Relaxed structures from a DFT study of F on O's site in amorphous In-Ga-Zn oxide (In:Ga:Zn = 1:4:1)

They can include metastable forms and reference structures, such as a clean host or a free molecule. Learned potentials proposed many of the starting structures, and made any amorphous part.

A periodic cell (FGa48In12O101Zn12, charge +1), relaxed in r2SCAN:
174
Lattice="12.8583 0 0 0 12.8583 0 0 0 12.8583" pbc="T T T"
O 0.702 7.452 0.047
Ga 1.634 9.275 0.014
Ga 11.815 8.156 0.13
Ga 6.13 10.139 0.126
O 2.592 10.95 0.051
Ga 9.7 2.411 0.246
In 1.708 0.003 0.265
Ga 6.455 6.716 0.453
Ga 3.474 5.147 0.567
O 7.449 11.445 0.605
O 6.012 1.168 0.68
O 8.098 5.84 0.682
O 10.958 6.465 0.653
Zn 11.649 12.387 0.818
O 11.209 1.564 0.851
O 6.714 8.498 0.912
O 4.163 3.438 0.983
O 1.499 2.114 1.173
Ga 5.046 12.431 1.256
Zn 7.028 4.25 1.463
Ga 9.008 11.383 1.616
O 3.432 0.405 1.717
O 8.611 2.844 1.694
O 5.122 10.579 1.679
O 2.002 8.899 1.802
O 0.491 12.186 1.82
Ga 3.138 2.282 1.988
In 12.545 2.732 1.957
O 5.848 5.895 1.994
O 11.733 8.776 1.994
Zn 7.077 1.502 2.344
O 2.985 5.799 2.284
Ga 11.284 5.982 2.383
Zn 3.585 9.725 2.358
O 10.589 11.944 2.498
O 11.053 4.168 2.572
O 8.817 9.731 2.591
Ga 0.552 8.221 2.667
O 0.175 6.397 2.85
In 6.824 8.832 2.96
O 8.242 12.79 2.985
O 6.468 3.166 3.056
Ga 4.557 6.452 3.14
O 5.643 0.014 3.168
Ga 9.4 3.528 3.193
Ga 10.321 8.87 3.199
O 10.092 7.018 3.407
Ga 1.605 5.415 3.539
O 4.648 8.295 3.49
Ga 0.34 12.854 3.462
O 11.932 1.347 3.568
O 0.966 3.691 3.567
Ga 10.05 0.446 3.652
O 3.696 2.446 3.771
In 3.739 0.06 4.002
O 3.396 10.732 4.141
Ga 6.971 11.981 4.089
Ga 5.199 3.514 4.247
O 1.804 0.605 4.37
O 9.617 2.127 4.398
O 8.575 4.621 4.364
O 0.638 8.827 4.351
O 6.351 10.266 4.449
O 4.65 5.248 4.525
Ga 8.726 6.39 4.495
O 7.224 7.459 4.484
Zn 1.566 10.447 4.721
Zn 1.817 2.527 4.85
O 12.841 11.662 4.858
O 10.594 9.33 5.049
Zn 11.719 2.56 5.102
O 2.158 6.28 5.091
Ga 4.665 9.578 5.072
O 10.008 12.346 5.289
Ga 11.233 10.99 5.442
O 4.507 0.474 5.939
O 11.053 4.125 5.918
O 7.251 12.499 5.861
O 5.475 3.108 6.114
Zn 9.254 3.31 6.051
In 1.102 7.826 6.127
O 9.107 7.045 6.209
In 3.877 6.055 6.323
O 12.736 1.693 6.447
O 12.059 7.015 6.351
O 4.605 8.135 6.353
Ga 10.578 8.053 6.514
O 2.417 2.75 6.627
O 1.677 9.866 6.57
In 7.149 7.567 6.712
O 4.573 10.691 6.711
Ga 8.902 12.762 6.744
Ga 4.045 2.028 6.776
Ga 5.657 12.19 6.785
In 0.394 12.668 6.935
O 5.9 5.906 7.01
Ga 11.753 5.295 7.105
O 11.787 11.209 7.212
Ga 6.454 4.141 7.296
O 8.242 4.344 7.273
O 9.305 1.561 7.38
O 0.593 4.872 7.632
Ga 2.863 10.779 7.579
O 2.269 12.482 7.714
O 2.099 7.278 7.872
O 9.056 11.341 7.929
O 6.594 9.193 7.995
In 0.656 2.805 8.074
O 3.649 4.982 8.148
Ga 4.791 8.753 8.149
O 10.476 8.759 8.217
O 10.627 5.927 8.42
Ga 10.659 10.566 8.495
O 6.305 12.417 8.472
O 4.382 1.912 8.579
Ga 1.944 5.509 8.726
O 7.706 6.632 8.788
O 11.547 3.208 8.929
Ga 8.996 5.173 8.856
O 3.342 9.607 8.935
Ga 10.02 2.206 8.956
O 0.488 0.885 9.136
Zn 5.785 5.973 9.118
O 5.969 4.044 9.171
In 7.465 10.744 9.189
Ga 4.025 3.569 9.394
O 4.726 7.444 9.509
Ga 1.908 8.31 9.544
Ga 5.264 0.627 9.596
O 2.027 3.608 9.581
Ga 2.095 0.037 9.7
O 8.886 3.486 9.713
In 11.404 7.414 9.801
O 0.156 8.842 9.767
O 3.898 12.315 9.778
O 11.008 11.001 10.222
O 1.542 11.193 10.194
O 10.61 0.979 10.279
O 2.076 6.511 10.289
Ga 8.175 7.55 10.317
O 8.283 9.317 10.491
Zn 7.276 3.256 10.675
O 9.327 6.186 10.732
O 7.981 12.069 10.72
Ga 12.437 1.134 10.789
Zn 11.583 4.006 10.764
O 12.294 5.789 10.808
O 6.177 1.476 10.92
Ga 12.773 10.691 10.874
In 3.675 10.777 11.14
O 3.945 3.244 11.225
O 2.241 1.078 11.349
Ga 4.337 7.779 11.295
Ga 9.63 12.671 11.322
Ga 1.963 2.997 11.424
F 6.714 6.966 11.367
O 2.707 8.743 11.356
O 0.073 2.755 11.477
O 5.291 9.381 11.497
O 10.657 8.303 11.583
Zn 9.783 9.962 11.559
Ga 0.976 6.084 11.727
O 12.668 12.532 11.894
Ga 6.987 0.108 12.138
O 10.208 3.928 12.221
O 5.315 11.904 12.243
O 8.674 1.09 12.333
Ga 5.247 2.619 12.434
O 6.63 3.799 12.395
O 1.918 4.678 12.5
Ga 9.598 5.647 12.51
O 12.757 9.858 12.523
O 4.541 6.479 12.595
O 10.043 11.464 12.757

A periodic cell (FGa48In12O101Zn12, charge +1), relaxed in HSE06:
174
Lattice="12.8583 0 0 0 12.8583 0 0 0 12.8583" pbc="T T T"
O 0.701 7.446 0.037
Ga 1.632 9.279 0.003
O 2.568 10.963 0.028
Ga 11.818 8.144 0.119
Ga 6.117 10.147 0.149
In 1.696 0.009 0.27
Ga 9.696 2.418 0.253
Ga 6.451 6.732 0.465
Ga 3.478 5.148 0.566
O 7.446 11.442 0.609
O 6.003 1.167 0.677
O 8.085 5.847 0.673
O 10.943 6.469 0.656
Zn 11.636 12.414 0.818
O 11.209 1.589 0.86
O 6.697 8.508 0.947
O 4.149 3.432 0.969
O 1.486 2.115 1.199
Ga 5.031 12.44 1.25
Zn 7.022 4.252 1.454
Ga 9.003 11.379 1.612
O 3.424 0.41 1.713
O 8.614 2.856 1.701
O 5.094 10.598 1.673
O 2.005 8.899 1.783
O 0.478 12.207 1.818
Ga 3.134 2.28 1.985
In 12.544 2.728 1.986
O 5.838 5.896 1.989
O 11.74 8.764 1.988
Zn 7.067 1.508 2.343
O 2.988 5.792 2.287
Ga 11.291 5.987 2.379
Zn 3.587 9.71 2.379
O 10.567 11.965 2.489
O 11.061 4.174 2.57
O 8.828 9.727 2.592
Ga 0.562 8.216 2.65
O 0.183 6.396 2.837
In 6.842 8.828 2.982
O 8.228 12.793 2.998
O 6.468 3.173 3.061
Ga 4.556 6.45 3.139
O 5.629 0.016 3.172
Ga 9.414 3.533 3.193
Ga 10.335 8.87 3.194
O 10.103 7.023 3.409
Ga 0.34 0.001 3.465
Ga 1.605 5.414 3.539
O 4.659 8.29 3.496
O 11.931 1.343 3.579
O 0.964 3.698 3.579
Ga 10.033 0.447 3.656
O 3.701 2.457 3.762
In 3.738 0.051 4.003
Ga 6.956 11.99 4.094
Ga 5.197 3.521 4.246
O 3.393 10.728 4.151
O 1.817 0.611 4.339
O 0.674 8.801 4.337
O 9.624 2.132 4.395
O 8.6 4.633 4.361
O 6.343 10.272 4.435
O 4.657 5.256 4.528
Ga 8.742 6.4 4.5
O 7.244 7.469 4.5
Zn 1.558 10.437 4.732
Zn 1.842 2.527 4.839
O 12.85 11.668 4.861
O 10.625 9.339 5.039
Zn 11.706 2.535 5.132
O 2.165 6.265 5.095
Ga 4.665 9.576 5.073
O 10.002 12.345 5.288
Ga 11.241 11.006 5.441
O 4.51 0.473 5.935
O 11.056 4.116 5.941
O 7.244 12.485 5.87
Zn 9.248 3.334 6.047
O 5.47 3.12 6.113
In 1.111 7.81 6.117
O 9.121 7.067 6.207
In 3.886 6.062 6.317
O 12.069 7.012 6.351
O 4.582 8.139 6.353
O 12.733 1.679 6.473
Ga 10.599 8.063 6.504
O 2.413 2.721 6.631
O 1.668 9.841 6.572
In 7.173 7.563 6.73
O 4.565 10.688 6.707
Ga 8.898 12.759 6.745
Ga 4.05 2.026 6.773
Ga 5.648 12.182 6.789
O 5.905 5.924 7.012
In 0.387 12.672 6.974
Ga 11.756 5.299 7.11
O 11.78 11.229 7.209
Ga 6.444 4.154 7.297
O 8.23 4.349 7.278
O 9.303 1.55 7.389
O 0.586 4.864 7.648
Ga 2.853 10.756 7.572
O 2.255 12.452 7.723
O 2.097 7.271 7.863
O 9.058 11.339 7.929
O 6.592 9.187 7.984
In 0.654 2.805 8.078
O 3.65 4.976 8.127
Ga 4.79 8.745 8.144
O 10.504 8.762 8.202
O 10.633 5.928 8.429
Ga 10.664 10.564 8.489
O 6.281 12.386 8.481
O 4.406 1.91 8.569
Ga 1.953 5.509 8.711
O 7.715 6.632 8.793
O 11.55 3.19 8.943
Ga 9.002 5.172 8.859
O 3.343 9.597 8.928
Ga 10.02 2.201 8.959
O 0.496 0.883 9.137
Zn 5.795 5.984 9.117
O 5.96 4.054 9.164
In 7.474 10.744 9.182
Ga 4.026 3.561 9.381
O 4.734 7.452 9.517
Ga 1.911 8.303 9.536
Ga 5.259 0.618 9.598
O 2.039 3.601 9.566
Ga 2.087 0.024 9.716
O 8.881 3.483 9.701
In 11.423 7.415 9.799
O 0.163 8.825 9.759
O 3.887 12.323 9.806
O 11.021 10.992 10.21
O 1.534 11.184 10.192
O 10.605 0.974 10.285
O 2.075 6.508 10.274
Ga 8.186 7.55 10.319
O 8.299 9.317 10.46
Zn 7.265 3.245 10.662
O 9.318 6.181 10.736
O 7.979 12.065 10.722
Ga 12.435 1.135 10.784
Zn 11.587 4.01 10.773
O 12.296 5.795 10.813
O 6.177 1.465 10.916
Ga 12.772 10.699 10.88
In 3.675 10.779 11.15
O 3.946 3.216 11.208
Ga 4.337 7.787 11.299
Ga 9.615 12.682 11.332
O 2.22 1.075 11.358
Ga 1.967 2.995 11.407
F 6.725 7.004 11.381
O 2.707 8.742 11.353
O 0.082 2.754 11.462
O 5.276 9.39 11.524
Zn 9.798 9.964 11.536
O 10.663 8.297 11.571
Ga 0.986 6.085 11.716
O 12.663 12.537 11.891
Ga 6.981 0.103 12.139
O 10.193 3.93 12.221
O 5.316 11.907 12.248
O 8.669 1.094 12.342
Ga 5.243 2.616 12.429
O 6.625 3.788 12.389
O 1.937 4.682 12.478
Ga 9.588 5.647 12.511
O 12.756 9.845 12.511
O 4.544 6.484 12.593
O 10.035 11.468 12.749

A periodic cell (FGa48In12O101Zn12, charge -1), relaxed in r2SCAN:
174
Lattice="12.8583 0 0 0 12.8583 0 0 0 12.8583" pbc="T T T"
Ga 1.646 9.301 0.041
O 0.713 7.447 0.071
Ga 6.18 10.116 0.138
O 2.65 10.95 0.102
Ga 11.841 8.176 0.167
Ga 9.723 2.408 0.265
In 1.708 12.837 0.272
Ga 6.501 6.678 0.473
Ga 3.47 5.097 0.603
O 7.492 11.422 0.613
O 6.04 1.155 0.69
O 8.15 5.799 0.747
O 11.001 6.459 0.666
Zn 11.671 12.37 0.847
O 11.217 1.556 0.903
O 6.819 8.465 0.871
O 4.161 3.386 0.984
O 1.499 2.077 1.2
Ga 5.081 12.415 1.259
Zn 7.044 4.21 1.481
Ga 9.044 11.364 1.631
O 3.458 0.377 1.724
O 8.62 2.823 1.714
O 5.196 10.573 1.705
O 1.992 8.913 1.825
O 5.831 5.795 1.948
O 0.51 12.157 1.855
Ga 3.144 2.24 1.994
In 12.56 2.706 2.006
O 11.741 8.775 2.024
O 2.989 5.763 2.309
Zn 3.617 9.716 2.301
Zn 7.084 1.482 2.368
Ga 11.306 5.966 2.393
O 10.621 11.918 2.542
O 11.067 4.153 2.58
O 8.848 9.72 2.605
Ga 0.559 8.207 2.685
O 0.192 6.384 2.86
In 6.824 8.848 2.893
O 8.263 12.766 2.985
O 6.466 3.138 3.089
Ga 4.598 6.444 3.119
O 5.661 0.002 3.182
Ga 9.429 3.493 3.206
Ga 10.336 8.853 3.243
O 4.688 8.287 3.287
O 10.128 6.995 3.424
Ga 0.33 12.805 3.503
O 11.942 1.315 3.612
O 0.965 3.68 3.574
Ga 1.619 5.4 3.561
Ga 10.051 0.401 3.697
O 3.686 2.44 3.772
In 3.747 0.041 4.006
O 3.395 10.722 4.099
Ga 6.99 11.948 4.085
Ga 5.181 3.52 4.258
O 7.194 7.324 4.253
O 1.809 0.587 4.36
O 9.622 2.089 4.411
O 8.604 4.577 4.378
O 0.603 8.827 4.365
O 6.389 10.23 4.427
O 4.622 5.251 4.522
Ga 8.737 6.35 4.47
Zn 1.583 10.421 4.729
Zn 1.821 2.502 4.835
O 12.836 11.628 4.915
Ga 4.672 9.61 5.046
O 2.093 6.258 5.128
O 10.566 9.303 5.093
Zn 11.711 2.47 5.18
O 9.99 12.313 5.339
Ga 11.218 10.957 5.499
O 7.254 12.507 5.831
O 4.47 0.518 5.93
O 11.056 4.067 5.94
O 4.662 8.083 6.047
O 5.447 3.103 6.12
Zn 9.246 3.26 6.059
In 1.027 7.816 6.142
O 8.96 7.061 6.17
In 3.85 6.147 6.327
O 11.974 6.996 6.339
In 6.863 7.635 6.371
O 12.721 1.597 6.515
O 2.373 2.76 6.62
Ga 10.453 7.992 6.569
O 1.7 9.835 6.57
O 4.622 10.753 6.647
Ga 4.009 2.053 6.791
Ga 5.661 12.271 6.788
Ga 8.856 12.735 6.804
O 5.873 5.881 6.991
In 0.397 12.577 7.03
Ga 11.733 5.274 7.107
Ga 6.426 4.14 7.298
O 8.219 4.268 7.273
O 11.735 11.166 7.277
O 9.346 1.536 7.392
O 0.568 4.858 7.64
Ga 2.968 10.678 7.552
O 6.76 9.04 7.811
O 2.285 12.373 7.755
O 2.004 7.275 7.891
O 8.967 11.352 8.022
In 0.652 2.788 8.082
O 3.618 5.036 8.158
O 10.461 8.724 8.264
O 10.588 5.912 8.402
O 6.395 12.775 8.366
Ga 10.548 10.543 8.544
O 4.251 1.95 8.608
Ga 1.904 5.523 8.743
Ga 8.966 5.134 8.825
O 11.547 3.2 8.942
O 7.688 6.494 8.91
Ga 5.262 9.182 8.926
Ga 10.024 2.189 8.979
Zn 5.767 6.041 9.047
O 3.359 9.588 8.982
O 0.524 0.866 9.16
O 5.931 4.051 9.165
In 7.262 10.798 9.279
Ga 4 3.629 9.403
Ga 1.935 8.328 9.537
Ga 5.258 0.707 9.569
O 1.997 3.637 9.597
Ga 2.133 0.011 9.713
O 8.89 3.475 9.737
O 4.795 7.502 9.654
In 11.362 7.393 9.844
O 0.161 8.836 9.804
O 3.939 12.345 9.818
O 11.007 10.999 10.249
O 10.641 0.98 10.304
O 2.139 6.519 10.318
Ga 8.181 7.519 10.333
O 1.556 11.203 10.289
O 8.277 9.286 10.536
Zn 7.239 3.298 10.653
O 8.022 12.101 10.748
Ga 12.47 1.118 10.813
Zn 11.595 4.006 10.772
O 12.36 5.774 10.756
O 9.443 6.244 10.788
O 6.161 1.503 10.946
Ga 12.772 10.601 10.855
O 3.938 3.277 11.235
In 3.713 10.774 11.16
Ga 9.675 12.657 11.345
O 2.25 1.084 11.371
Ga 1.964 2.999 11.433
F 6.767 6.885 11.442
Ga 4.226 7.7 11.397
O 2.658 8.748 11.386
O 0.077 2.752 11.49
O 10.724 8.361 11.618
Zn 9.732 9.957 11.585
Ga 1.003 6.097 11.736
O 5.175 9.289 11.693
O 12.673 12.544 11.941
Ga 7.018 0.112 12.138
O 10.238 3.926 12.245
O 5.364 11.88 12.254
O 8.713 1.081 12.364
Ga 5.255 2.612 12.425
O 6.636 3.8 12.406
O 1.903 4.666 12.527
Ga 9.627 5.649 12.541
O 4.517 6.414 12.648
O 12.781 9.884 12.564
O 10.076 11.451 12.792

A periodic cell (FGa48In12O101Zn12, charge -1), relaxed in HSE06:
174
Lattice="12.8583 0 0 0 12.8583 0 0 0 12.8583" pbc="T T T"
Ga 1.664 9.305 0.028
O 0.729 7.433 0.059
O 2.643 10.962 0.082
Ga 11.865 8.161 0.156
Ga 6.169 10.139 0.169
Ga 9.711 2.435 0.284
In 1.686 12.836 0.276
Ga 6.512 6.7 0.484
Ga 3.472 5.103 0.592
O 7.486 11.436 0.624
O 6.022 1.164 0.696
O 8.148 5.813 0.732
O 10.996 6.469 0.668
O 11.194 1.591 0.938
O 6.808 8.486 0.898
Zn 11.665 12.405 0.854
O 4.141 3.386 0.973
O 1.481 2.078 1.222
Ga 5.058 12.432 1.261
Zn 7.037 4.221 1.478
Ga 9.037 11.365 1.628
O 3.444 0.384 1.73
O 8.615 2.852 1.729
O 5.174 10.601 1.711
O 1.998 8.915 1.809
O 5.84 5.811 1.949
O 0.502 12.163 1.87
Ga 3.131 2.243 1.992
In 12.558 2.701 2.038
O 11.753 8.773 2.013
O 2.998 5.762 2.301
Zn 3.62 9.708 2.327
Zn 7.069 1.496 2.375
Ga 11.319 5.973 2.387
O 10.597 11.938 2.531
O 11.077 4.164 2.58
O 8.856 9.72 2.601
Ga 0.57 8.214 2.673
O 0.202 6.392 2.846
In 6.83 8.85 2.91
O 8.247 12.773 3
O 6.457 3.15 3.099
Ga 4.6 6.446 3.112
O 5.645 0.014 3.194
Ga 9.447 3.502 3.211
Ga 10.346 8.855 3.228
O 4.704 8.283 3.273
O 10.141 7.001 3.419
Ga 1.623 5.404 3.548
Ga 0.332 12.809 3.515
O 11.941 1.309 3.629
O 0.971 3.691 3.573
Ga 10.032 0.4 3.701
O 3.683 2.455 3.764
In 3.742 0.042 4.011
O 3.394 10.725 4.117
Ga 6.974 11.964 4.092
O 1.817 0.596 4.342
Ga 5.169 3.531 4.258
O 7.216 7.336 4.255
O 9.625 2.092 4.408
O 8.626 4.591 4.373
O 0.633 8.811 4.356
O 6.382 10.242 4.414
O 4.623 5.264 4.521
Ga 8.754 6.36 4.466
Zn 1.837 2.509 4.825
Zn 1.576 10.417 4.752
O 12.841 11.633 4.927
O 2.096 6.247 5.121
O 10.592 9.308 5.077
Ga 4.677 9.627 5.058
Zn 11.683 2.428 5.221
O 9.978 12.308 5.34
Ga 11.22 10.967 5.494
O 7.244 12.496 5.843
O 4.464 0.515 5.933
O 11.049 4.049 5.956
O 4.668 8.078 6.009
O 5.426 3.112 6.119
Zn 9.229 3.272 6.054
In 1.033 7.796 6.127
O 8.969 7.076 6.159
In 3.848 6.161 6.323
O 11.983 6.988 6.339
In 6.858 7.623 6.353
Ga 10.468 7.995 6.549
O 12.704 1.574 6.553
O 2.354 2.728 6.625
O 1.704 9.8 6.577
O 4.613 10.757 6.656
Ga 3.999 2.051 6.791
Ga 5.652 12.273 6.8
Ga 8.847 12.723 6.814
O 5.866 5.89 6.992
Ga 11.73 5.267 7.102
In 0.37 12.571 7.085
Ga 6.399 4.146 7.3
O 8.19 4.258 7.271
O 11.716 11.167 7.272
O 9.343 1.519 7.403
O 0.553 4.839 7.649
Ga 2.957 10.661 7.558
O 6.753 9.004 7.789
O 2.255 12.339 7.772
O 2.042 7.245 7.851
O 8.955 11.347 8.038
In 0.641 2.775 8.094
O 3.62 5.012 8.13
O 10.492 8.71 8.244
O 10.585 5.891 8.401
O 6.379 12.78 8.372
Ga 10.532 10.525 8.534
O 4.262 1.95 8.601
Ga 1.913 5.5 8.713
Ga 8.959 5.119 8.808
O 7.693 6.474 8.931
Ga 5.286 9.19 8.923
Ga 10.019 2.176 8.987
O 11.544 3.172 8.957
Zn 5.771 6.055 9.043
O 3.372 9.569 8.973
O 0.52 0.856 9.176
O 5.919 4.06 9.161
In 7.252 10.803 9.315
Ga 3.999 3.621 9.395
Ga 1.984 8.287 9.512
Ga 5.244 0.702 9.575
O 2.002 3.623 9.581
O 8.88 3.468 9.724
O 4.81 7.516 9.672
Ga 2.116 12.854 9.739
In 11.362 7.368 9.835
O 0.2 8.776 9.764
O 3.924 12.345 9.832
O 11.066 10.959 10.215
O 10.629 0.968 10.32
O 2.133 6.499 10.281
Ga 8.201 7.528 10.322
O 1.551 11.185 10.294
O 8.342 9.293 10.49
Zn 7.225 3.294 10.645
Ga 12.462 1.115 10.828
Zn 11.597 4.006 10.779
O 12.36 5.774 10.759
O 9.459 6.266 10.793
Ga 12.798 10.474 10.783
O 8.01 12.12 10.765
O 6.143 1.502 10.95
O 3.936 3.268 11.222
In 3.719 10.777 11.165
O 2.248 1.082 11.379
Ga 1.966 2.994 11.417
Ga 4.262 7.722 11.414
O 2.675 8.729 11.381
Ga 9.64 12.697 11.385
O 0.085 2.755 11.475
F 6.789 6.95 11.459
O 10.769 8.363 11.596
Zn 9.792 9.97 11.552
Ga 1.014 6.096 11.714
O 5.176 9.315 11.719
O 12.68 12.594 11.99
Ga 6.995 0.125 12.15
O 10.221 3.936 12.241
O 5.359 11.894 12.266
O 8.689 1.113 12.387
Ga 5.245 2.619 12.423
O 6.627 3.797 12.404
O 1.921 4.673 12.501
Ga 9.628 5.661 12.538
O 12.804 9.863 12.526
O 4.532 6.419 12.647
O 10.065 11.467 12.78
